Relaxed surfaces of SiCd3As6 (Pnn2)

Miller indices refer to the conventional cell with roughly a = 5.7 Å, b = 15.8 Å, c = 5.7 Å. A slab's termination, or an adsorbate's site, needn't be the most stable one. Unless it was free, the lattice is the bulk crystal's, which may come from another functional.

A (101) slab (36 As, 18 Cd and 6 Si atoms), relaxed in r2SCAN+rVV10 with the first 20 atoms held:
60
Lattice="8.0672 0 0 0 15.8842 0 0 0 25.5324" pbc="T T F"
Si 3.748 0 11.222
Cd 7.803 0 11.245
As 5.635 1.474 11.219
As 1.602 6.468 11.219
Cd 3.769 7.942 11.245
Si 7.782 7.942 11.222
As 1.889 1.424 11.338
As 5.922 6.518 11.338
As 1.713 10.631 12.938
As 5.746 13.195 12.938
As 7.686 9.416 13.107
As 3.653 14.41 13.107
As 5.364 2.689 13.302
Cd 2.709 3.023 13.283
Cd 6.743 4.919 13.283
As 1.331 5.253 13.302
As 3.757 9.366 13.4
As 7.791 14.461 13.4
Cd 5.66 10.965 14.314
Cd 1.627 12.862 14.314
As 6.39 1.628 6.845
As 2.356 6.314 6.845
As 1.91 1.57 7.218
As 5.944 6.372 7.218
Si 8.039 0.381 7.764
Cd 4.267 0.554 7.768
Cd 0.233 7.388 7.768
Si 4.005 7.561 7.764
As 6.042 10.595 8.691
As 2.008 13.231 8.691
Cd 6.914 2.909 9.133
Cd 2.88 5.033 9.133
As 3.901 9.493 9.054
As 7.935 14.334 9.054
As 1.567 2.756 9.309
As 5.601 5.186 9.309
As 8.037 9.391 9.396
As 4.004 14.435 9.396
Cd 1.826 11.142 10.279
Cd 5.86 12.685 10.279
As 1.481 1.376 15.26
As 5.515 6.566 15.26
Si 3.565 7.966 15.281
Si 7.599 15.861 15.281
As 5.753 1.436 15.396
As 1.719 6.506 15.396
Cd 7.705 8.117 15.412
Cd 3.671 15.709 15.412
Cd 6.877 3.496 16.774
Cd 2.844 4.446 16.774
As 5.388 10.679 16.909
As 1.354 13.148 16.909
Cd 1.285 10.467 17.133
Cd 5.319 13.359 17.133
As 1.177 2.551 17.3
As 5.211 5.391 17.3
As 3.546 9.148 17.35
As 7.579 14.678 17.35
As 7.106 9.258 17.727
As 3.072 14.568 17.727

A (031) slab (36 As, 18 Cd and 6 Si atoms), relaxed in r2SCAN+rVV10 with the first 20 atoms held:
60
Lattice="5.8416 0 0 0 23.0415 0 0 0 24.1525" pbc="T T F"
Cd 0 1.373 11.026
Cd 2.921 12.894 11.026
As 4.347 3.479 11.064
As 4.473 10.781 11.05
As 4.416 15 11.064
As 4.29 22.302 11.05
Cd 5.094 6.012 11.267
Cd 3.668 17.532 11.267
Cd 2.173 9.335 11.811
Cd 0.747 20.855 11.811
As 1.552 5.324 12.75
As 1.369 16.844 12.75
As 3.185 7.118 12.781
As 0.264 10.901 12.841
As 5.578 18.639 12.781
As 2.657 22.422 12.841
Si 2.921 3.366 12.922
Si 0 14.887 12.922
As 1.495 1.516 13.127
As 1.426 13.037 13.127
As 4.863 10.9 6.874
As 3.899 22.421 6.874
As 4.679 6.535 7.132
As 4.083 18.055 7.132
Cd 3.502 8.83 7.558
Cd 5.26 20.351 7.558
Cd 5.199 1.395 7.791
Cd 3.563 12.916 7.791
Cd 2.581 5.64 8.427
Cd 0.34 17.161 8.427
As 3.289 3.079 8.872
As 5.473 14.599 8.872
As 1.669 1.297 9.049
Si 5.807 10.806 8.982
As 1.251 12.818 9.049
Si 2.955 22.327 8.982
As 0.307 6.835 9.054
As 2.614 18.356 9.054
As 1.463 9.002 9.24
As 1.458 20.523 9.24
As 4.287 3.283 14.916
As 4.299 7.418 14.934
As 4.476 14.803 14.916
As 4.463 18.939 14.934
Cd 0.119 5.335 14.959
Cd 4.887 10.003 14.98
Cd 2.802 16.856 14.959
Cd 3.875 21.523 14.98
Cd 0.892 1.961 15.713
Cd 2.029 13.481 15.713
Si 2.366 7.353 16.184
Si 0.555 18.873 16.184
As 2.857 11.025 16.252
As 0.064 22.546 16.252
As 1.275 9.403 16.65
As 1.646 20.924 16.65
As 2.798 3.45 16.816
As 0.123 14.97 16.816
As 1.551 5.541 17.256
As 1.37 17.062 17.256
